Relaxed structures: In0.75Ga0.25As0.9375Sb0.0625/In0.4375Al0.375Ga0.1875As0.75Sb0.25 on In0.75Ga0.25As0.9375Sb0.0625(001)

Each layer is strained to the substrate's lattice, and an alloy is one quasirandom cell.

Bulk In0.75Ga0.25As0.9375Sb0.0625, strained in its (001) plane (15 As, 4 Ga, 12 In and 1 Sb atoms), relaxed in r2SCAN+rVV10:
32
Lattice="8.4924 0 0 0 8.4924 0 0 0 12.0123" pbc="T T T"
In 8.474 0.031 0.731
In 8.478 4.224 0.716
In 4.264 0.118 0.816
Ga 4.269 4.146 0.781
As 2.211 4.209 2.157
As 6.288 4.224 2.186
As 2.102 0.016 2.312
As 6.391 0.008 2.341
In 2.129 2.174 3.799
In 6.363 2.177 3.806
In 2.143 6.301 3.784
In 6.351 6.304 3.789
As 0 2.232 5.313
As 4.245 2.217 5.347
As 8.481 6.255 5.343
As 4.258 6.266 5.374
In 4.265 0.012 6.788
In 8.468 0.028 6.756
Ga 4.26 4.223 6.776
Ga 8.475 4.21 6.753
As 2.108 4.223 8.068
As 6.381 4.143 8.155
As 2.115 0.021 8.257
As 6.371 0.121 8.344
In 2.054 6.315 9.647
In 2.141 2.18 9.738
Ga 6.359 2.184 9.731
In 6.435 6.328 9.65
As 8.395 2.137 11.146
As 4.345 2.229 11.234
As 0 6.369 11.241
Sb 4.244 6.284 11.318

Bulk In0.4375Al0.375Ga0.1875As0.75Sb0.25, strained in its (001) plane (6 Al, 12 As, 3 Ga, 7 In and 4 Sb atoms), relaxed in r2SCAN+rVV10:
32
Lattice="8.4924 0 0 0 8.4924 0 0 0 11.8191" pbc="T T T"
Al 0.079 4.29 0.619
In 0.007 8.437 0.736
In 4.15 4.296 0.797
In 4.246 8.426 0.924
As 1.965 4.348 2.243
Sb 6.497 4.348 2.248
As 2.077 8.397 2.362
As 6.416 8.39 2.39
In 2.065 2.144 3.745
Ga 2.056 6.361 3.742
Al 6.4 6.426 3.846
In 6.407 2.083 3.851
As 4.215 6.297 5.091
As 0.006 6.396 5.203
As 4.203 2.204 5.285
As 0.032 2.101 5.399
Al 0.08 4.296 6.556
Al 4.153 4.304 6.578
Al 0.011 8.445 6.645
In 4.252 8.442 6.693
Sb 6.39 4.254 8.048
As 2.093 4.355 7.967
As 1.991 8.389 8.06
As 6.523 8.48 8.144
Ga 2.006 6.362 9.44
In 2.019 2.138 9.453
Ga 6.505 6.424 9.539
Al 6.523 2.047 9.565
Sb 4.224 6.409 10.863
Sb 4.316 2.072 11.006
As 0.043 6.295 10.964
As 8.451 2.19 11.103

A superlattice of the two layers (8 Al, 42 As, 9 Ga, 31 In and 6 Sb atoms), relaxed in r2SCAN:
96
Lattice="8.4924 0 0 0 8.4924 0 0 0 35.7497" pbc="T T T"
Ga 4.222 4.303 0.697
In 8.485 4.3 0.753
In 0.03 8.437 0.847
In 4.195 8.447 0.754
As 6.239 4.291 2.13
As 2.223 4.301 2.161
As 6.333 8.464 2.295
As 2.142 8.455 2.384
In 2.153 2.204 3.741
In 6.319 2.189 3.707
In 6.33 6.313 3.798
In 2.145 6.296 3.874
As 8.472 2.244 5.219
As 4.247 2.226 5.316
As 4.271 6.268 5.413
As 8.453 6.263 5.355
In 8.459 0.062 6.718
Ga 8.462 4.194 6.716
In 4.265 0.034 6.779
Ga 4.262 4.212 6.768
As 2.1 4.215 8.037
As 6.381 4.134 8.129
As 2.104 0.027 8.231
As 6.375 0.13 8.325
In 2.059 6.31 9.62
In 6.431 6.321 9.619
In 2.142 2.183 9.712
Ga 6.361 2.193 9.699
As 8.391 2.157 11.099
As 4.354 2.236 11.197
As 8.489 6.348 11.206
Sb 4.25 6.272 11.306
In 8.456 0.04 12.653
In 8.48 4.212 12.716
In 4.296 0.129 12.784
Ga 4.281 4.124 12.786
As 2.087 0.053 14.196
As 2.214 4.173 14.157
As 6.3 4.194 14.209
As 6.424 0.034 14.315
In 2.134 6.358 15.642
In 6.378 6.324 15.744
In 2.105 2.116 15.795
In 6.406 2.155 15.862
As 4.222 6.38 17.215
As 4.229 2.09 17.328
As 0.047 6.265 17.26
As 0.042 2.202 17.422
Al 0.12 4.29 18.733
In 4.143 4.277 18.761
In 0.004 8.423 18.815
In 4.255 8.435 18.836
Sb 6.472 4.34 20.257
As 2.017 4.351 20.301
As 2.126 8.387 20.361
As 6.375 8.394 20.392
In 2.094 2.126 21.759
Ga 2.095 6.371 21.767
Al 6.385 6.426 21.844
In 6.39 2.081 21.86
As 4.23 6.299 23.127
As 0.008 6.399 23.185
As 4.209 2.198 23.32
As 0.033 2.093 23.381
Al 0.08 4.293 24.535
Al 4.157 4.301 24.597
Al 0.01 8.444 24.634
In 4.259 8.44 24.721
Sb 6.405 4.251 26.047
As 2.082 4.353 25.959
As 1.982 8.389 26.057
As 6.537 8.48 26.147
In 2.011 2.138 27.448
Ga 1.993 6.358 27.429
Ga 6.515 6.424 27.534
Al 6.536 2.045 27.561
Sb 4.22 6.404 28.831
Sb 4.32 2.066 28.982
As 0.043 6.295 28.967
As 8.452 2.187 29.11
Al 0.072 4.29 30.436
In 4.155 4.293 30.58
In 0.011 8.433 30.566
In 4.227 8.415 30.71
As 1.977 4.348 32.027
Sb 6.484 4.354 32.056
As 2.088 8.403 32.189
As 6.389 8.38 32.179
Ga 2.077 6.34 33.537
In 6.368 2.072 33.63
In 2.085 2.173 33.554
Al 6.373 6.434 33.65
As 4.203 6.288 34.929
As 0.007 6.4 34.935
As 0.007 2.095 35.124
As 4.205 2.217 35.114
